Crystal record: CaIn2Si2 (P4mm)

The formula and the starting structure were drawn at random, so another structure may well be more stable.

The geometry is from PBEsol (VASP, 450 eV cutoff) under symmetry constraints. Single-point runs followed with r2SCAN+D4 (VASP). Values from the machine-learned potential MACE-MPA-0 follow a separate relaxation.

Computing times, on virtual CPUs of a shared server
Method | k-points | One run
PBEsol (VASP) | 8×8×5 | 62 s on 1 CPU
r2SCAN+D4 (VASP) | 8×8×5 | 3.5 min on 1 CPU
MACE-MPA-0 | n/a | under 1 s on 1 CPU
One run is the wall time to compute the 5-atom cell from scratch, at fixed geometry with those k-points, plus any analysis of its bands, orbitals and charges, which differs between methods.

The density of states is a broadened average over interpolated bands, and can be 20% or more from the value at the Fermi level itself. PBEsol: This metal's shear constants change too much with the k-mesh or smearing to give.

Tetragonal, P4mm (No. 99), with a = 4.357 Å, c = 7.154 Å
Si 1b (1/2, 1/2, 0.842), 1a (0, 0, 0.322)
Ca 1b (1/2, 1/2, 0.428)
In 2c (0, 1/2, 0.062)

Method | Formation energy (eV/atom) | Density of states within 0.4 eV of E_F (states/eV per atom)
PBEsol | 0.050 | 0.19
MACE-MPA-0 | 0.101 | n/a
r2SCAN+D4 | n/a | 0.15

At 0 K, MACE-MPA-0 finds almost no stiffness against one strain. In PBEsol it is unstable against its elements.